Relaxed structures from a DFT study of the reaction SiH2Cl* + H* → SiH2* + HCl(g) (elimination from an adsorbed fragment; the group's Cl leaves with the other site's H, and its Si atom bonds to that site) at an atom of a step's edge and a top atom bonded to it (C-SiH2Cl and Si-H) on otherwise H-covered 4H-SiC(0001) with bilayer steps

They can include metastable forms and reference structures, such as a clean host or a free molecule. Learned potentials proposed many of the starting structures, and made any amorphous part.

A slab (C80ClH65Si81), relaxed in r2SCAN+rVV10 with the first 96 atoms held:
227
Lattice="12.2996 0 0 0 21.3035 0 0 0 22.5" pbc="T T F"
H 0 1.775 6
H 3.075 1.775 6
H 6.15 1.775 6
H 9.225 1.775 6
H 1.537 4.438 6
H 4.612 4.438 6
H 7.687 4.438 6
H 10.762 4.438 6
H 0 7.101 6
H 3.075 7.101 6
H 6.15 7.101 6
H 9.225 7.101 6
H 1.537 9.764 6
H 4.612 9.764 6
H 7.687 9.764 6
H 10.762 9.764 6
H 0 12.427 6
H 3.075 12.427 6
H 6.15 12.427 6
H 9.225 12.427 6
H 1.537 15.09 6
H 4.612 15.09 6
H 7.687 15.09 6
H 10.762 15.09 6
H 0 17.753 6
H 3.075 17.753 6
H 6.15 17.753 6
H 9.225 17.753 6
H 1.537 20.416 6
H 4.612 20.416 6
H 7.687 20.416 6
H 10.762 20.416 6
C 0 1.775 7.08
C 3.075 1.775 7.08
C 6.15 1.775 7.08
C 9.225 1.775 7.08
C 1.537 4.438 7.08
C 4.612 4.438 7.08
C 7.687 4.438 7.08
C 10.762 4.438 7.08
C 0 7.101 7.08
C 3.075 7.101 7.08
C 6.15 7.101 7.08
C 9.225 7.101 7.08
C 1.537 9.764 7.08
C 4.612 9.764 7.08
C 7.687 9.764 7.08
C 10.762 9.764 7.08
C 0 12.427 7.08
C 3.075 12.427 7.08
C 6.15 12.427 7.08
C 9.225 12.427 7.08
C 1.537 15.09 7.08
C 4.612 15.09 7.08
C 7.687 15.09 7.08
C 10.762 15.09 7.08
C 0 17.753 7.08
C 3.075 17.753 7.08
C 6.15 17.753 7.08
C 9.225 17.753 7.08
C 1.537 20.416 7.08
C 4.612 20.416 7.08
C 7.687 20.416 7.08
C 10.762 20.416 7.08
Si 0 0 7.707
Si 3.075 0 7.707
Si 6.15 0 7.707
Si 9.225 0 7.707
Si 1.537 2.663 7.707
Si 4.612 2.663 7.707
Si 7.687 2.663 7.707
Si 10.762 2.663 7.707
Si 0 5.326 7.707
Si 3.075 5.326 7.707
Si 6.15 5.326 7.707
Si 9.225 5.326 7.707
Si 1.537 7.989 7.707
Si 4.612 7.989 7.707
Si 7.687 7.989 7.707
Si 10.762 7.989 7.707
Si 0 10.652 7.707
Si 3.075 10.652 7.707
Si 6.15 10.652 7.707
Si 9.225 10.652 7.707
Si 1.537 13.315 7.707
Si 4.612 13.315 7.707
Si 7.687 13.315 7.707
Si 10.762 13.315 7.707
Si 0 15.978 7.707
Si 3.075 15.978 7.707
Si 6.15 15.978 7.707
Si 9.225 15.978 7.707
Si 1.537 18.641 7.707
Si 4.612 18.641 7.707
Si 7.687 18.641 7.707
Si 10.762 18.641 7.707
C 0 0.005 9.546
C 3.075 0.004 9.546
C 6.15 0.004 9.546
C 9.225 0.005 9.546
C 1.538 2.647 9.577
C 4.612 2.646 9.578
C 7.687 2.647 9.577
C 10.762 2.648 9.578
C 0 5.295 9.6
C 3.077 5.295 9.596
C 6.148 5.295 9.597
C 9.225 5.295 9.6
C 1.538 7.967 9.601
C 4.613 7.992 9.631
C 7.687 7.967 9.6
C 10.762 7.967 9.602
C 0.001 10.644 9.608
C 3.078 10.648 9.624
C 6.147 10.648 9.625
C 9.224 10.644 9.608
C 1.53 13.326 9.585
C 4.612 13.325 9.584
C 7.693 13.326 9.586
C 10.762 13.32 9.596
C -0.001 15.995 9.6
C 3.074 15.995 9.6
C 6.15 15.995 9.6
C 9.226 15.995 9.6
C 1.537 18.676 9.649
C 4.612 18.675 9.649
C 7.687 18.676 9.649
C 10.762 18.676 9.649
Si 0 1.754 10.172
Si 3.075 1.753 10.172
Si 6.15 1.753 10.172
Si 9.225 1.754 10.172
Si 1.538 4.398 10.227
Si 4.612 4.396 10.227
Si 7.687 4.398 10.227
Si 10.762 4.398 10.23
Si 0 7.064 10.233
Si 3.076 7.064 10.229
Si 6.149 7.064 10.229
Si 9.225 7.064 10.233
Si 1.537 9.743 10.244
Si 7.688 9.742 10.244
Si 10.762 9.743 10.243
Si 0.001 12.428 10.205
Si 3.068 12.442 10.187
Si 6.155 12.442 10.188
Si 9.224 12.428 10.205
Si 1.536 15.102 10.212
Si 4.612 15.101 10.212
Si 7.689 15.102 10.212
Si 10.762 15.1 10.215
Si -0.001 17.772 10.245
Si 3.075 17.771 10.245
Si 6.15 17.772 10.245
Si 9.225 17.772 10.245
Si 4.613 9.779 10.321
Si 1.537 20.495 10.256
Si 4.612 20.494 10.257
Si 7.688 20.495 10.257
Si 10.762 20.495 10.256
H 0.009 12.463 11.697
H 3.05 12.516 11.665
H 6.168 12.514 11.666
H 9.216 12.462 11.697
H 1.536 15.086 11.702
H 4.612 15.084 11.703
H 7.688 15.086 11.702
H 10.762 15.093 11.705
H 0 17.736 11.736
H 3.075 17.736 11.736
H 6.15 17.736 11.736
H 9.225 17.736 11.736
C 0 1.582 12.047
C 3.075 1.581 12.047
C 6.15 1.581 12.047
C 9.225 1.582 12.047
C 1.537 4.284 12.113
C 4.613 4.282 12.114
C 7.689 4.284 12.113
C 10.763 4.288 12.116
C 0 6.986 12.121
C 3.075 6.966 12.104
C 6.151 6.965 12.105
C 9.226 6.985 12.12
C 1.54 9.621 12.114
C 7.686 9.62 12.113
C 10.763 9.632 12.117
Si 1.537 0.514 12.346
Si 4.612 0.514 12.346
Si 7.688 0.514 12.346
Si 10.762 0.514 12.346
C 4.614 9.676 12.28
H 1.553 10.631 12.548
H 7.675 10.63 12.547
H 10.762 10.644 12.545
Si 0 3.357 12.718
Si 3.074 3.355 12.718
Si 6.151 3.355 12.718
Si 9.226 3.357 12.718
Si 1.535 6.072 12.731
Si 4.613 6.07 12.727
Si 7.691 6.071 12.731
Si 10.763 6.079 12.734
Si -0.001 8.764 12.75
Si 9.228 8.763 12.749
Si 3.047 8.716 12.766
Si 6.18 8.715 12.765
Si 4.626 11.096 13.547
H 5.859 11.901 13.498
H 3.43 11.952 13.477
H 1.537 21.195 13.697
H 4.612 21.196 13.697
H 7.688 21.196 13.697
H 10.763 21.195 13.696
H 0.001 3.347 14.208
H 3.074 3.347 14.208
H 6.151 3.347 14.208
H 9.224 3.347 14.208
H 1.545 6.083 14.221
H 4.613 6.096 14.218
H 7.682 6.083 14.221
H 10.763 6.088 14.225
H 2.943 8.632 14.242
H 6.282 8.637 14.243
H 0 8.772 14.239
H 9.226 8.771 14.238
Cl 4.596 10.442 15.515

A slab (C80H64Si81), relaxed in r2SCAN+rVV10 with the first 96 atoms held:
225
Lattice="12.2996 0 0 0 21.3035 0 0 0 22.5" pbc="T T F"
H 0 1.775 6
H 3.075 1.775 6
H 6.15 1.775 6
H 9.225 1.775 6
H 1.537 4.438 6
H 4.612 4.438 6
H 7.687 4.438 6
H 10.762 4.438 6
H 0 7.101 6
H 3.075 7.101 6
H 6.15 7.101 6
H 9.225 7.101 6
H 1.537 9.764 6
H 4.612 9.764 6
H 7.687 9.764 6
H 10.762 9.764 6
H 0 12.427 6
H 3.075 12.427 6
H 6.15 12.427 6
H 9.225 12.427 6
H 1.537 15.09 6
H 4.612 15.09 6
H 7.687 15.09 6
H 10.762 15.09 6
H 0 17.753 6
H 3.075 17.753 6
H 6.15 17.753 6
H 9.225 17.753 6
H 1.537 20.416 6
H 4.612 20.416 6
H 7.687 20.416 6
H 10.762 20.416 6
C 0 1.775 7.08
C 3.075 1.775 7.08
C 6.15 1.775 7.08
C 9.225 1.775 7.08
C 1.537 4.438 7.08
C 4.612 4.438 7.08
C 7.687 4.438 7.08
C 10.762 4.438 7.08
C 0 7.101 7.08
C 3.075 7.101 7.08
C 6.15 7.101 7.08
C 9.225 7.101 7.08
C 1.537 9.764 7.08
C 4.612 9.764 7.08
C 7.687 9.764 7.08
C 10.762 9.764 7.08
C 0 12.427 7.08
C 3.075 12.427 7.08
C 6.15 12.427 7.08
C 9.225 12.427 7.08
C 1.537 15.09 7.08
C 4.612 15.09 7.08
C 7.687 15.09 7.08
C 10.762 15.09 7.08
C 0 17.753 7.08
C 3.075 17.753 7.08
C 6.15 17.753 7.08
C 9.225 17.753 7.08
C 1.537 20.416 7.08
C 4.612 20.416 7.08
C 7.687 20.416 7.08
C 10.762 20.416 7.08
Si 0 0 7.707
Si 3.075 0 7.707
Si 6.15 0 7.707
Si 9.225 0 7.707
Si 1.537 2.663 7.707
Si 4.612 2.663 7.707
Si 7.687 2.663 7.707
Si 10.762 2.663 7.707
Si 0 5.326 7.707
Si 3.075 5.326 7.707
Si 6.15 5.326 7.707
Si 9.225 5.326 7.707
Si 1.537 7.989 7.707
Si 4.612 7.989 7.707
Si 7.687 7.989 7.707
Si 10.762 7.989 7.707
Si 0 10.652 7.707
Si 3.075 10.652 7.707
Si 6.15 10.652 7.707
Si 9.225 10.652 7.707
Si 1.537 13.315 7.707
Si 4.612 13.315 7.707
Si 7.687 13.315 7.707
Si 10.762 13.315 7.707
Si 0 15.978 7.707
Si 3.075 15.978 7.707
Si 6.15 15.978 7.707
Si 9.225 15.978 7.707
Si 1.537 18.641 7.707
Si 4.612 18.641 7.707
Si 7.687 18.641 7.707
Si 10.762 18.641 7.707
C 0 0.004 9.546
C 3.076 0.004 9.546
C 6.15 0.005 9.546
C 9.225 0.005 9.546
C 1.538 2.646 9.578
C 4.614 2.648 9.579
C 7.687 2.65 9.579
C 10.763 2.647 9.578
C 0.001 5.295 9.601
C 3.077 5.292 9.595
C 6.149 5.303 9.612
C 9.225 5.294 9.601
C 1.538 7.966 9.6
C 4.612 7.987 9.62
C 7.686 7.964 9.604
C 10.762 7.966 9.603
C 0 10.643 9.608
C 6.151 10.649 9.612
C 9.229 10.645 9.602
C 3.068 10.654 9.602
C 1.536 13.324 9.595
C 4.612 13.322 9.594
C 7.691 13.324 9.591
C 10.763 13.321 9.596
C 0 15.995 9.6
C 3.075 15.995 9.6
C 6.151 15.994 9.6
C 9.226 15.995 9.6
C 1.538 18.676 9.649
C 4.613 18.676 9.649
C 7.688 18.676 9.649
C 10.762 18.676 9.649
Si 0.001 1.753 10.171
Si 3.076 1.754 10.171
Si 6.15 1.754 10.172
Si 9.225 1.755 10.172
Si 1.538 4.397 10.227
Si 4.612 4.398 10.231
Si 7.688 4.4 10.233
Si 10.763 4.397 10.23
Si 0.001 7.064 10.232
Si 3.077 7.06 10.222
Si 9.225 7.062 10.234
Si 1.539 9.745 10.238
Si 7.693 9.744 10.225
Si 10.763 9.744 10.242
Si 0.001 12.429 10.206
Si 3.073 12.432 10.209
Si 6.154 12.434 10.204
Si 9.225 12.429 10.203
Si 1.537 15.102 10.214
Si 4.613 15.1 10.214
Si 7.689 15.1 10.213
Si 10.763 15.101 10.214
Si 0 17.771 10.244
Si 3.075 17.771 10.244
Si 6.15 17.771 10.244
Si 9.225 17.771 10.244
Si 6.146 7.077 10.25
Si 4.602 9.785 10.278
Si 1.538 20.494 10.256
Si 4.613 20.494 10.256
Si 7.688 20.494 10.256
Si 10.762 20.494 10.256
H 0.001 12.46 11.698
H 3.073 12.463 11.701
H 6.167 12.484 11.689
H 9.222 12.458 11.695
H 1.536 15.095 11.704
H 4.613 15.093 11.704
H 7.688 15.09 11.703
H 10.762 15.093 11.704
H 0 17.736 11.736
H 3.075 17.736 11.736
H 6.151 17.736 11.736
H 9.225 17.736 11.736
C 0 1.581 12.047
C 3.076 1.581 12.047
C 6.151 1.582 12.048
C 9.226 1.581 12.047
C 1.537 4.283 12.114
C 4.614 4.284 12.119
C 7.691 4.284 12.121
C 10.764 4.287 12.117
C 0.002 6.986 12.119
C 3.073 6.961 12.096
C 9.229 6.981 12.123
C 1.543 9.623 12.113
C 7.712 9.625 12.085
C 10.767 9.63 12.118
C 4.592 9.663 12.136
C 6.158 6.973 12.174
Si 1.538 0.513 12.346
Si 4.613 0.514 12.346
Si 7.689 0.513 12.346
Si 10.763 0.512 12.345
H 1.567 10.632 12.547
H 7.729 10.633 12.518
H 10.764 10.643 12.545
Si 0.001 3.355 12.718
Si 3.074 3.354 12.719
Si 6.151 3.355 12.721
Si 9.229 3.354 12.72
Si 1.537 6.073 12.726
Si 4.599 6.068 12.746
Si 10.768 6.078 12.734
Si 3.071 8.727 12.714
Si 0.005 8.763 12.748
Si 6.163 8.771 12.713
Si 9.232 8.758 12.742
Si 7.706 6.065 12.757
H 5.911 11.727 13.75
H 1.538 21.197 13.697
H 4.613 21.197 13.697
H 7.689 21.198 13.698
H 10.763 21.194 13.696
Si 5.131 10.464 13.786
H 0.002 3.345 14.208
H 3.073 3.344 14.209
H 6.151 3.346 14.211
H 9.229 3.342 14.21
H 1.548 6.09 14.217
H 4.565 6.075 14.237
H 7.73 6.063 14.247
H 10.769 6.087 14.225
H 3.06 8.639 14.2
H 0.006 8.769 14.238
H 9.207 8.771 14.233
H 4.079 10.553 14.818
